Relaxed structures from a DFT study of interstitial Na in Al7BN8 (Cm)

They can include metastable forms and reference structures, such as a clean host or a free molecule. Learned potentials proposed many of the starting structures, and made any amorphous part.

A periodic cell (Al42B6N48Na, charge -3), relaxed in HSE06:
97
Lattice="9.7657 0 0.0055 4.8829 -9.1373 0.0027 -0.0177 0 -10.5579" pbc="T T T"
N 8.017 -9.077 -10.478
Al 9.705 -6.098 -10.519
N 8.018 -3.113 -10.488
Al 9.89 -3.053 -10.502
Al 4.88 -3.046 -10.538
Al -0.001 -0.009 -10.533
Al 5.008 -0.002 -10.511
N 5.515 -7.632 -9.686
Al 12.298 -7.575 -9.685
Al 2.522 -4.602 -9.707
N 5.539 -4.549 -9.686
N 10.411 -7.605 -9.614
Al 7.407 -7.454 -9.606
Al 7.438 -4.73 -9.594
N 10.403 -4.59 -9.603
N 5.486 -1.556 -9.594
Al 7.372 -1.623 -9.602
N 10.379 -1.5 -9.594
Al 2.498 -1.442 -9.59
Al 9.517 -7.655 -7.966
Al 5.211 -7.661 -7.874
N 12.993 -7.45 -7.867
N 3.227 -4.691 -7.909
Al 5.222 -4.51 -7.884
Al 9.632 -4.548 -7.884
N 7.934 -1.611 -7.771
Al 9.844 -1.598 -7.824
Al 4.925 -1.476 -7.82
N 7.706 -8.04 -7.713
N 7.763 -4.179 -7.714
N 3.018 -1.499 -7.739
B 3.313 -6.008 -7.183
Al 7.589 -6.089 -7.137
N 10.435 -9.061 -7.013
N 5.621 -6.083 -7.023
N 9.683 -6.11 -6.982
N 10.43 -3.128 -6.983
Al 7.457 -0.024 -6.999
Al 2.517 -3.163 -6.947
B 7.316 -2.956 -6.943
N 5.676 -2.946 -6.939
N 0.763 -0.111 -6.937
B 2.406 -0.133 -6.939
Na 11.368 -7.139 -6.367
N 3.214 -5.995 -5.707
Al 9.746 -9.112 -5.254
Al 5.029 -6.071 -5.257
Al 9.768 -3.069 -5.251
N 7.859 -2.962 -5.349
N 2.962 -0.07 -5.348
N 12.82 -9.03 -5.205
N 7.744 -6.08 -5.185
N 3.074 -3.11 -5.192
Al 4.936 -3.009 -5.217
Al 0.049 -0.023 -5.215
Al 9.571 -6.037 -5.139
Al 7.307 -7.641 -4.358
N 10.372 -7.572 -4.368
Al 7.309 -4.521 -4.351
N 5.441 -7.638 -4.328
Al 2.563 -4.744 -4.272
N 10.366 -4.573 -4.346
N 5.458 -4.521 -4.326
Al 2.467 -1.604 -4.307
N 10.344 -1.561 -4.314
N 5.469 -1.466 -4.324
Al 7.355 -1.427 -4.306
Al 12.39 -7.43 -4.119
Al 9.86 -7.598 -2.564
N 7.931 -7.511 -2.578
N 7.934 -4.672 -2.574
Al 9.866 -4.574 -2.552
Al 4.875 -4.549 -2.563
Al 4.898 -7.626 -2.543
N 3.028 -1.592 -2.47
Al 4.938 -1.531 -2.54
N 7.912 -1.451 -2.466
Al 9.823 -1.513 -2.53
N 3 -4.229 -2.392
N 12.784 -7.966 -2.335
Al 12.309 -6.074 -1.875
N 5.692 -6.083 -1.793
B 7.36 -6.081 -1.825
N 5.553 -9.135 -1.69
Al 7.395 -9.085 -1.655
N 10.443 -6.09 -1.689
Al 7.39 -3.102 -1.66
B 2.475 -2.98 -1.671
N 5.548 -3.047 -1.698
N 10.577 -3.017 -1.689
N 5.694 -0.026 -1.698
B 7.359 -0.075 -1.643
N 7.854 -6.091 -0.4
N 12.921 -6.088 -0.055
N 2.997 -2.982 -0.064
Al 5.041 -6.087 -0.016
N 7.879 -0.074 -0.042

A periodic cell (Al42B6N48Na, charge -2, net moment 1 μB), relaxed in HSE06:
97
Lattice="9.7657 0 0.0055 4.8829 -9.1373 0.0027 -0.0177 0 -10.5579" pbc="T T T"
N 8.013 -9.109 -10.494
Al 9.752 -6.096 -10.546
N 8.017 -3.082 -10.503
Al 4.869 -3.04 -10.544
Al 9.89 -3.047 -10.509
Al 5.005 -0.009 -10.521
Al 9.75 -0.015 -10.535
N 5.501 -7.637 -9.682
Al 12.281 -7.572 -9.688
Al 2.511 -4.601 -9.71
N 5.528 -4.544 -9.683
Al 7.374 -7.555 -9.644
N 10.384 -7.601 -9.614
Al 7.408 -4.631 -9.628
N 10.385 -4.595 -9.604
N 5.483 -1.554 -9.597
Al 7.368 -1.605 -9.606
Al 2.493 -1.463 -9.598
N 10.377 -1.499 -9.598
Al 9.551 -7.688 -7.949
Al 5.172 -7.647 -7.873
N 12.973 -7.444 -7.87
N 3.209 -4.689 -7.909
Al 5.191 -4.522 -7.882
Al 9.661 -4.54 -7.874
N 7.724 -7.981 -7.762
N 7.78 -4.233 -7.752
N 7.935 -1.632 -7.773
Al 9.848 -1.593 -7.829
Al 4.929 -1.49 -7.825
N 3.018 -1.471 -7.745
B 3.277 -6.002 -7.178
Al 7.578 -6.091 -7.054
N 10.44 -9.077 -7.014
N 5.628 -6.084 -7.017
N 9.668 -6.12 -6.996
N 10.436 -3.12 -6.984
N 5.684 -2.967 -6.952
B 7.316 -2.983 -6.961
N 0.771 -0.089 -6.955
B 2.404 -0.101 -6.962
Al 7.459 -0.039 -6.996
Al 2.521 -3.143 -6.946
Na 11.366 -7.155 -6.351
N 3.206 -5.992 -5.705
N 7.863 -2.986 -5.362
N 2.966 -0.043 -5.365
Al 9.752 -9.114 -5.253
Al 9.774 -3.067 -5.253
N 12.836 -9.032 -5.213
Al 5.021 -6.072 -5.249
N 7.762 -6.078 -5.155
N 3.088 -3.104 -5.202
Al 4.95 -3.016 -5.218
Al 0.065 -0.014 -5.218
Al 9.585 -6.039 -5.132
N 10.375 -7.574 -4.365
N 5.447 -7.632 -4.318
Al 7.311 -7.634 -4.326
Al 2.569 -4.73 -4.275
N 10.369 -4.571 -4.347
N 5.463 -4.527 -4.318
Al 7.313 -4.527 -4.319
Al 2.47 -1.597 -4.326
N 10.348 -1.557 -4.325
N 5.475 -1.467 -4.333
Al 7.36 -1.43 -4.322
Al 12.401 -7.439 -4.121
Al 9.865 -7.603 -2.562
Al 4.88 -4.552 -2.556
Al 9.872 -4.569 -2.553
Al 4.939 -1.535 -2.551
Al 4.903 -7.621 -2.535
N 7.934 -7.5 -2.532
N 7.938 -4.683 -2.527
N 3.029 -1.594 -2.489
Al 9.825 -1.51 -2.54
N 7.914 -1.447 -2.48
N 3.002 -4.233 -2.394
N 12.786 -7.961 -2.335
Al 12.314 -6.074 -1.88
N 5.71 -6.083 -1.758
B 7.362 -6.08 -1.765
Al 7.391 -9.105 -1.667
N 10.448 -6.09 -1.702
Al 7.386 -3.082 -1.67
B 2.471 -2.983 -1.682
N 5.546 -3.044 -1.697
N 10.579 -3.015 -1.694
B 7.354 -0.07 -1.653
N 0.669 0.001 -1.692
N 5.696 -0.029 -1.704
N 7.879 -6.092 -0.28
N 12.909 -6.088 -0.051
N 2.989 -2.992 -0.068
Al 5.019 -6.087 -0.004
N 7.867 -0.064 -0.041

A periodic cell (Al42B6N48Na, charge +1), relaxed in DD-RSH-CAM:
97
Lattice="9.7657 0 0.0055 4.8829 -9.1373 0.0027 -0.0177 0 -10.5579" pbc="T T T"
Al 5.006 -6.108 -10.543
N 12.903 -6.117 -10.549
N 8.018 -3.013 -10.498
Al 9.743 -0.019 -10.53
Al 2.607 -1.582 -9.86
Al 2.545 -4.61 -9.693
Al 7.387 -4.628 -9.721
N 10.458 -4.566 -9.694
N 5.363 -1.538 -9.699
Al 7.205 -1.504 -9.666
N 5.487 -7.648 -9.621
Al 7.359 -7.644 -9.643
N 10.335 -7.567 -9.619
Al 12.233 -7.573 -9.636
N 5.498 -4.546 -9.642
N 10.461 -1.505 -9.643
Na 8.897 -2.829 -8.429
N 8.172 -4.884 -8.089
N 2.996 -1.793 -8.036
Al 4.931 -7.573 -7.861
Al 10.01 -4.765 -7.9
Al 4.978 -4.596 -7.862
Al 4.871 -1.518 -7.895
Al 9.796 -7.62 -7.839
N 12.8 -7.518 -7.787
N 3.065 -4.839 -7.817
Al 1.135 -1.44 -7.84
N 7.889 -7.774 -7.72
N 7.48 -1.578 -7.738
N 10.301 -9.128 -6.981
Al 12.161 -9.078 -6.952
N 10.665 -6.183 -6.969
B 12.262 -6.167 -6.988
N 5.56 -6.081 -6.986
Al 7.402 -6.063 -7.004
Al 2.581 -3.274 -6.979
N 10.495 -3.094 -7.027
N 5.793 -8.999 -6.916
N 5.58 -3.025 -6.945
B 7.013 -2.589 -6.776
B 7.255 -8.673 -6.715
N 7.836 -9.032 -5.36
N 12.759 -6.081 -5.388
Al 9.725 -3.003 -5.354
N 7.774 -2.931 -5.439
Al 9.736 -9.087 -5.254
Al 4.88 -6.067 -5.272
Al 9.88 -6.076 -5.253
N 8.001 -6.038 -5.26
Al 4.944 -9.098 -5.225
N 12.849 -9.093 -5.244
N 3.096 -3.029 -5.246
Al 4.941 -3.025 -5.184
N 5.488 -4.571 -4.355
Al 2.458 -4.53 -4.375
Al 7.354 -4.543 -4.383
N 10.334 -4.502 -4.4
Al 2.448 -1.528 -4.384
N 10.338 -1.521 -4.393
N 5.471 -7.562 -4.335
N 10.369 -7.604 -4.341
Al 12.245 -7.606 -4.343
Al 7.344 -7.486 -4.31
N 5.453 -1.456 -4.347
Al 7.333 -1.415 -4.315
Al 4.932 -7.618 -2.559
Al 9.834 -7.58 -2.573
Al 4.963 -4.559 -2.585
Al 9.822 -4.572 -2.615
N 3.035 -4.448 -2.564
N 3.025 -1.63 -2.555
Al 4.94 -1.513 -2.569
Al 9.83 -1.493 -2.6
N 12.788 -7.74 -2.504
N 7.914 -7.466 -2.527
N 7.916 -4.665 -2.538
N 7.914 -1.367 -2.504
B 2.477 -3.08 -1.793
N 10.598 -3.037 -1.804
N 5.526 -9.134 -1.707
Al 7.363 -9.112 -1.728
N 10.588 -9.114 -1.736
B 12.211 -9.113 -1.713
N 5.703 -6.088 -1.739
B 7.338 -6.106 -1.729
N 10.425 -6.067 -1.728
Al 12.261 -6.084 -1.705
N 5.562 -3.036 -1.745
Al 7.398 -3.027 -1.693
N 3.018 -3.111 -0.27
N 7.86 -6.122 -0.212
N 12.725 -9.133 -0.096
Al 9.983 -3.039 -0.065
N 8.014 -9.111 -0.008
Al 9.873 -9.093 -0.004
Al 9.761 -6.065 -0.01
Al 4.897 -3.077 -0.049

A periodic cell (Al42B6N48Na, net moment 1 μB), relaxed in DD-RSH-CAM:
97
Lattice="9.7657 0 0.0055 4.8829 -9.1373 0.0027 -0.0177 0 -10.5579" pbc="T T T"
Al 4.879 -9.13 -10.541
Al 9.897 -9.131 -10.514
Al 5.041 -6.106 -10.538
N 12.944 -6.106 -10.524
N 8.023 -3.086 -10.475
Al 9.918 -3.052 -10.531
Al 4.916 -3.039 -10.534
N 3.137 -0.011 -10.536
Al 7.432 -4.73 -9.806
Al 2.591 -4.584 -9.688
N 10.525 -4.594 -9.745
N 5.525 -7.638 -9.623
Al 7.412 -7.645 -9.642
N 10.38 -7.582 -9.625
Al 12.265 -7.57 -9.61
N 5.553 -4.55 -9.612
Al 7.364 -1.556 -9.6
Al 2.482 -1.496 -9.647
N 5.488 -1.539 -9.595
N 10.357 -1.501 -9.617
N 8.327 -5.431 -8.346
Al 10.052 -4.789 -8.001
Al 9.779 -7.588 -7.868
N 7.879 -7.987 -7.777
Al 4.977 -7.61 -7.848
N 12.844 -7.456 -7.761
N 3.073 -4.675 -7.801
Al 4.986 -4.548 -7.834
N 2.973 -1.466 -7.788
Al 9.823 -1.543 -7.833
Al 4.874 -1.444 -7.838
N 7.888 -1.528 -7.72
Na 7.868 -3.785 -7.264
Al 7.419 -6.364 -7.055
N 10.382 -9.076 -6.987
N 10.712 -6.16 -6.973
N 5.597 -6.073 -6.997
B 12.277 -6.139 -6.953
N 10.308 -3.16 -7.036
Al 2.442 -3.089 -6.976
B 2.438 -0.082 -7.014
N 0.801 -0.035 -6.993
Al 12.225 -9.033 -6.895
N 5.674 -2.907 -6.922
B 7.009 -2.156 -6.505
N 12.793 -6.063 -5.369
N 2.972 -0.012 -5.387
Al 9.748 -9.11 -5.261
Al 4.917 -6.066 -5.272
Al 9.918 -6.072 -5.264
N 8.027 -6.047 -5.325
N 7.842 -2.9 -5.275
Al 5.016 -9.111 -5.234
N 12.92 -9.048 -5.184
N 3.076 -3.034 -5.244
Al 4.939 -2.995 -5.186
Al 9.763 -3.016 -5.247
N 5.526 -7.561 -4.356
Al 7.398 -7.568 -4.393
N 5.496 -4.553 -4.355
Al 7.371 -4.559 -4.364
N 10.376 -4.527 -4.352
N 10.389 -7.61 -4.347
Al 12.273 -7.587 -4.315
Al 2.493 -4.526 -4.345
Al 2.49 -1.535 -4.341
N 5.444 -1.452 -4.289
N 10.382 -1.525 -4.341
Al 7.334 -1.373 -4.285
Al 4.97 -7.618 -2.579
Al 9.857 -7.596 -2.572
N 7.937 -7.505 -2.578
Al 9.855 -4.576 -2.57
Al 4.976 -4.548 -2.565
Al 9.848 -1.494 -2.559
N 12.82 -7.727 -2.483
N 7.938 -4.676 -2.55
N 3.056 -4.427 -2.508
N 3.038 -1.654 -2.498
Al 4.949 -1.521 -2.522
N 7.927 -1.354 -2.456
N 5.72 -6.091 -1.755
B 7.365 -6.144 -1.778
N 5.559 -9.122 -1.701
Al 7.396 -9.128 -1.699
N 10.606 -9.123 -1.701
B 12.238 -9.131 -1.675
N 10.451 -6.089 -1.72
Al 12.287 -6.081 -1.677
B 2.481 -3.026 -1.717
N 5.575 -3.04 -1.693
Al 7.413 -3.037 -1.681
N 10.605 -3.03 -1.732
N 7.881 -6.179 -0.319
N 3.041 -3.023 -0.132
N 7.878 0 -0.076
Al 9.775 -6.094 0

A periodic cell (Al42B6N48Na, charge -1), relaxed in DD-RSH-CAM:
97
Lattice="9.7657 0 0.0055 4.8829 -9.1373 0.0027 -0.0177 0 -10.5579" pbc="T T T"
Al 4.991 -6.106 -10.536
Al 9.762 -6.099 -10.522
N 12.864 -6.145 -10.493
Al 4.833 -3.054 -10.543
N 7.978 -3.068 -10.528
Al 9.858 -3.049 -10.505
N 3.131 -0.029 -10.514
Al 4.993 -0.028 -10.528
Al 12.276 -7.781 -9.802
N 5.593 -7.646 -9.738
Al 7.427 -7.643 -9.672
N 10.398 -7.612 -9.606
Al 2.45 -4.612 -9.606
N 5.447 -4.558 -9.629
Al 7.329 -4.555 -9.64
N 10.332 -4.596 -9.59
N 5.47 -1.563 -9.616
Al 7.356 -1.57 -9.636
Al 2.457 -1.502 -9.588
N 10.336 -1.495 -9.625
N 13.163 -8.459 -8.323
Al 5.119 -7.824 -7.985
Al 9.724 -1.484 -7.872
N 7.915 -7.728 -7.802
Al 9.825 -7.6 -7.823
N 2.999 -4.59 -7.781
Al 4.898 -4.598 -7.843
N 7.818 -4.516 -7.785
Al 9.726 -4.497 -7.822
N 7.823 -1.889 -7.783
Al 4.913 -1.539 -7.832
N 3.018 -1.398 -7.74
Na 12.664 -6.781 -7.289
N 10.431 -9.133 -6.99
N 5.402 -6.207 -7.032
Al 7.295 -6.141 -6.969
N 5.652 -3.092 -6.99
B 7.275 -3.132 -7.014
N 10.3 -2.959 -7.004
Al 7.373 -0.269 -7.046
N 0.9 -0.068 -6.974
N 10.495 -5.978 -6.927
B 2.464 -0.084 -6.95
Al 2.384 -3.054 -6.823
B 11.83 -5.129 -6.449
N 7.872 -9.114 -5.364
N 7.81 -3.068 -5.382
Al 5.001 -9.136 -5.261
Al 9.762 -9.124 -5.261
N 12.879 -9.127 -5.314
Al 9.704 -3.04 -5.27
Al 4.848 -6.088 -5.239
N 7.923 -6.096 -5.236
Al 9.791 -6.046 -5.188
N 12.735 -6.035 -5.234
Al 5.008 -3.023 -5.223
N 3.183 -2.907 -5.152
Al 12.229 -7.63 -4.359
Al 2.368 -4.426 -4.439
Al 7.372 -1.493 -4.383
N 5.471 -7.6 -4.343
Al 7.345 -7.585 -4.338
N 10.345 -7.61 -4.347
N 5.481 -4.587 -4.343
Al 7.35 -4.597 -4.331
N 10.23 -4.508 -4.257
Al 2.478 -1.497 -4.307
N 5.514 -1.467 -4.343
N 10.356 -1.539 -4.343
Al 4.931 -7.637 -2.57
Al 9.823 -7.605 -2.56
Al 4.9 -4.547 -2.58
Al 4.93 -1.536 -2.577
Al 9.823 -1.522 -2.568
N 7.904 -1.433 -2.565
N 12.779 -7.755 -2.534
N 7.901 -7.486 -2.495
N 7.875 -4.718 -2.475
Al 9.79 -4.579 -2.501
N 2.984 -4.403 -2.491
N 3.016 -1.633 -2.476
B 7.329 -0.058 -1.77
N 5.674 -6.086 -1.736
B 7.321 -6.079 -1.709
N 10.416 -6.102 -1.681
Al 12.255 -6.083 -1.702
B 2.432 -3.061 -1.693
Al 7.35 -3.054 -1.693
N 5.512 -3.044 -1.704
N 10.563 -3.041 -1.692
N 0.645 -0.01 -1.718
Al 2.481 -0.001 -1.669
N 5.678 -0.011 -1.744
N 7.84 -0.103 -0.304
N 7.885 -6.085 -0.121
N 2.954 -3.06 -0.084
Al 9.735 -0.011 0.005

A periodic cell (Al42B6N48Na, charge -2, net moment 1 μB), relaxed in DD-RSH-CAM:
97
Lattice="9.7657 0 0.0055 4.8829 -9.1373 0.0027 -0.0177 0 -10.5579" pbc="T T T"
N 8.011 -9.113 -10.498
Al 9.75 -6.094 -10.547
N 8.014 -3.077 -10.503
Al 4.871 -3.041 -10.545
Al 9.889 -3.046 -10.51
Al 5.004 -0.009 -10.521
Al 9.751 -0.014 -10.535
N 5.501 -7.636 -9.68
Al 12.279 -7.572 -9.684
Al 2.51 -4.599 -9.707
N 5.527 -4.545 -9.681
Al 7.37 -7.562 -9.648
N 10.379 -7.601 -9.615
Al 7.404 -4.625 -9.631
N 10.383 -4.593 -9.604
N 5.483 -1.554 -9.597
Al 7.367 -1.599 -9.606
Al 2.491 -1.466 -9.601
N 10.376 -1.5 -9.599
Al 9.552 -7.686 -7.944
Al 5.168 -7.643 -7.872
N 12.97 -7.438 -7.867
N 3.212 -4.687 -7.909
Al 5.193 -4.525 -7.881
Al 9.659 -4.542 -7.869
N 7.73 -7.978 -7.766
N 7.783 -4.234 -7.755
N 7.935 -1.628 -7.774
Al 9.849 -1.588 -7.829
N 3.021 -1.472 -7.75
Al 4.932 -1.489 -7.824
B 3.268 -5.997 -7.179
N 10.442 -9.075 -7.008
N 5.637 -6.085 -7.015
Al 7.585 -6.09 -7.045
N 9.67 -6.122 -6.995
N 10.435 -3.116 -6.984
N 5.685 -2.969 -6.954
B 7.318 -2.987 -6.964
N 0.774 -0.085 -6.957
B 2.407 -0.096 -6.969
Al 7.459 -0.041 -6.992
Al 2.521 -3.139 -6.947
Na 11.365 -7.156 -6.346
N 3.206 -5.991 -5.712
N 7.863 -2.988 -5.361
N 2.966 -0.042 -5.366
Al 9.748 -9.118 -5.25
Al 5.015 -6.072 -5.25
Al 9.771 -3.065 -5.252
N 12.836 -9.035 -5.211
N 3.088 -3.103 -5.203
Al 4.952 -3.019 -5.22
Al 0.067 -0.014 -5.221
N 7.767 -6.079 -5.149
Al 9.587 -6.039 -5.136
N 10.37 -7.578 -4.368
N 5.45 -7.633 -4.32
Al 7.312 -7.633 -4.325
Al 2.567 -4.73 -4.279
N 10.365 -4.57 -4.348
N 5.466 -4.528 -4.319
Al 7.314 -4.529 -4.318
Al 2.474 -1.595 -4.328
N 10.352 -1.556 -4.327
N 5.477 -1.472 -4.333
Al 7.362 -1.435 -4.322
Al 12.396 -7.445 -4.115
Al 9.862 -7.602 -2.565
Al 4.883 -4.553 -2.557
Al 9.87 -4.571 -2.555
Al 4.942 -1.534 -2.551
Al 4.907 -7.623 -2.536
N 7.932 -7.502 -2.532
N 7.935 -4.682 -2.525
N 3.032 -1.596 -2.49
Al 9.827 -1.512 -2.543
N 7.916 -1.447 -2.481
N 3.002 -4.236 -2.396
N 12.787 -7.96 -2.335
Al 12.312 -6.074 -1.875
N 5.707 -6.085 -1.756
B 7.362 -6.081 -1.758
Al 7.389 -9.109 -1.67
N 10.448 -6.09 -1.702
Al 7.387 -3.079 -1.67
B 2.472 -2.989 -1.683
N 5.547 -3.045 -1.698
N 10.577 -3.017 -1.694
B 7.355 -0.066 -1.653
N 0.668 -0.001 -1.693
N 5.694 -0.027 -1.703
N 7.879 -6.093 -0.275
N 2.993 -2.993 -0.066
Al 5.016 -6.087 -0.003
N 12.904 -6.087 -0.047
N 7.87 -0.059 -0.04

A periodic cell (Al42B6N48Na, charge -3), relaxed in DD-RSH-CAM:
97
Lattice="9.7657 0 0.0055 4.8829 -9.1373 0.0027 -0.0177 0 -10.5579" pbc="T T T"
N 8.015 -9.08 -10.481
Al 9.704 -6.098 -10.52
N 8.017 -3.108 -10.49
Al 9.889 -3.053 -10.502
Al 4.882 -3.045 -10.538
Al 0 -0.009 -10.534
Al 5.006 -0.002 -10.512
N 5.515 -7.633 -9.684
Al 12.294 -7.575 -9.683
Al 2.521 -4.601 -9.704
N 5.539 -4.548 -9.685
N 10.407 -7.607 -9.615
Al 7.405 -7.458 -9.608
Al 7.435 -4.725 -9.595
N 10.402 -4.588 -9.603
N 5.487 -1.554 -9.595
Al 7.374 -1.619 -9.603
N 10.38 -1.501 -9.595
Al 2.498 -1.445 -9.594
Al 9.517 -7.651 -7.963
Al 5.208 -7.657 -7.873
N 12.989 -7.447 -7.865
N 3.226 -4.691 -7.906
Al 9.63 -4.551 -7.882
Al 5.222 -4.513 -7.884
N 7.934 -1.606 -7.772
Al 9.844 -1.595 -7.825
Al 4.928 -1.477 -7.821
N 7.711 -8.037 -7.715
N 7.766 -4.18 -7.714
N 3.021 -1.497 -7.743
B 3.303 -6.006 -7.18
Al 7.589 -6.088 -7.133
N 10.435 -9.061 -7.011
N 5.62 -6.083 -7.021
N 9.681 -6.11 -6.981
N 10.429 -3.126 -6.984
Al 7.455 -0.024 -6.993
Al 2.517 -3.158 -6.948
B 7.317 -2.958 -6.945
N 5.677 -2.948 -6.943
N 0.764 -0.108 -6.941
B 2.408 -0.127 -6.941
Na 11.364 -7.142 -6.363
N 3.211 -5.997 -5.708
Al 9.746 -9.114 -5.254
Al 5.023 -6.073 -5.256
Al 9.768 -3.068 -5.252
N 7.86 -2.965 -5.348
N 2.965 -0.068 -5.347
N 12.826 -9.036 -5.204
N 7.751 -6.08 -5.183
N 3.077 -3.108 -5.196
Al 4.939 -3.012 -5.218
Al 0.055 -0.022 -5.216
Al 9.574 -6.038 -5.143
Al 7.308 -7.639 -4.356
N 10.368 -7.574 -4.369
N 5.445 -7.639 -4.328
Al 2.56 -4.739 -4.276
N 10.361 -4.572 -4.346
N 5.46 -4.523 -4.327
Al 7.309 -4.525 -4.35
Al 2.469 -1.603 -4.31
N 10.347 -1.561 -4.316
N 5.471 -1.468 -4.324
Al 7.356 -1.432 -4.308
Al 12.386 -7.44 -4.118
Al 9.857 -7.597 -2.565
N 7.929 -7.514 -2.577
N 7.931 -4.669 -2.572
Al 9.863 -4.575 -2.553
Al 4.878 -4.548 -2.564
Al 4.902 -7.628 -2.544
N 3.03 -1.594 -2.474
Al 4.94 -1.531 -2.541
N 7.915 -1.451 -2.468
Al 9.825 -1.515 -2.532
N 3.002 -4.234 -2.393
N 12.786 -7.962 -2.337
Al 12.306 -6.074 -1.868
N 5.688 -6.084 -1.789
B 7.359 -6.08 -1.818
Al 7.395 -9.089 -1.657
N 10.441 -6.09 -1.69
Al 7.39 -3.098 -1.66
B 2.477 -2.985 -1.673
N 5.549 -3.046 -1.698
N 10.576 -3.019 -1.689
N 0.671 0 -1.693
N 5.693 -0.026 -1.699
B 7.361 -0.07 -1.645
N 7.853 -6.091 -0.396
N 3.001 -2.985 -0.063
Al 5.038 -6.087 -0.012
N 12.919 -6.088 -0.049
N 7.882 -0.07 -0.041

A periodic cell (Al42B6N48Na, net moment 1 μB), relaxed in DD-RSH-CAM:
97
Lattice="9.7657 0 0.0055 4.8829 -9.1373 0.0027 -0.0177 0 -10.5579" pbc="T T T"
Al 5.035 -6.098 -10.534
Al 9.799 -6.084 -10.531
N 12.906 -6.132 -10.472
N 8.02 -3.057 -10.533
Al 4.879 -3.038 -10.541
Al 9.897 -3.04 -10.514
N 3.179 -0.014 -10.53
Al 5.041 -0.015 -10.538
Al 12.315 -7.776 -9.803
N 5.642 -7.64 -9.747
Al 7.474 -7.63 -9.685
N 10.436 -7.596 -9.61
Al 2.481 -4.602 -9.603
N 10.371 -4.585 -9.593
N 5.474 -4.546 -9.62
Al 7.364 -4.542 -9.644
Al 7.412 -1.553 -9.642
Al 2.499 -1.478 -9.615
N 5.525 -1.546 -9.623
N 10.38 -1.491 -9.625
N 13.21 -8.476 -8.343
Al 5.169 -7.835 -8.004
Al 9.779 -1.496 -7.868
N 7.956 -7.721 -7.799
Al 9.869 -7.594 -7.832
Al 4.94 -4.589 -7.836
N 7.856 -4.512 -7.785
Al 9.757 -4.49 -7.835
N 7.879 -1.896 -7.778
Al 4.977 -1.518 -7.849
N 3.078 -1.364 -7.767
N 3.005 -4.573 -7.723
Na 12.751 -6.83 -7.262
Al 7.419 -0.273 -7.055
N 10.48 -9.119 -6.994
N 5.425 -6.206 -7.038
Al 7.325 -6.135 -6.973
N 5.684 -3.081 -6.991
B 7.321 -3.128 -7.011
N 10.382 -2.984 -6.987
N 0.946 -0.068 -6.979
B 2.511 -0.047 -6.958
N 10.557 -5.953 -6.919
Al 2.459 -2.942 -6.9
B 11.892 -5.202 -6.502
N 7.91 -9.109 -5.372
N 7.855 -3.057 -5.385
Al 5.036 -9.118 -5.267
Al 9.8 -9.112 -5.269
N 12.91 -9.093 -5.323
N 12.725 -5.946 -5.272
Al 9.748 -3.018 -5.261
Al 4.88 -6.062 -5.25
N 7.959 -6.08 -5.242
Al 9.822 -6.041 -5.184
N 3.154 -2.957 -5.189
Al 5.016 -3.019 -5.234
N 5.493 -7.573 -4.355
N 10.379 -7.599 -4.352
Al 12.254 -7.605 -4.362
N 5.527 -1.469 -4.356
Al 7.398 -1.476 -4.392
Al 7.376 -7.572 -4.342
N 5.499 -4.571 -4.343
Al 7.373 -4.581 -4.339
N 10.327 -4.498 -4.286
Al 2.451 -4.418 -4.288
Al 2.507 -1.496 -4.321
N 10.389 -1.519 -4.347
Al 4.972 -7.622 -2.573
Al 9.859 -7.594 -2.562
Al 4.966 -4.539 -2.562
Al 4.97 -1.526 -2.579
Al 9.857 -1.505 -2.572
N 7.937 -1.413 -2.578
N 12.821 -7.722 -2.547
N 7.939 -7.473 -2.505
N 7.921 -4.7 -2.496
Al 9.832 -4.566 -2.519
N 3.045 -4.399 -2.459
N 3.055 -1.635 -2.488
B 7.365 -0.052 -1.778
N 5.72 0.001 -1.755
N 5.569 -9.134 -1.722
Al 7.404 -9.127 -1.68
N 5.722 -6.075 -1.734
B 7.364 -6.071 -1.714
N 10.458 -6.086 -1.69
Al 12.296 -6.083 -1.678
B 2.472 -3.04 -1.68
N 5.559 -3.03 -1.701
Al 7.396 -3.036 -1.7
N 10.606 -3.032 -1.702
N 7.881 -0.088 -0.319
N 7.924 -6.069 -0.129
N 2.995 -3.046 -0.079
Al 0.009 -0.003 -0.005
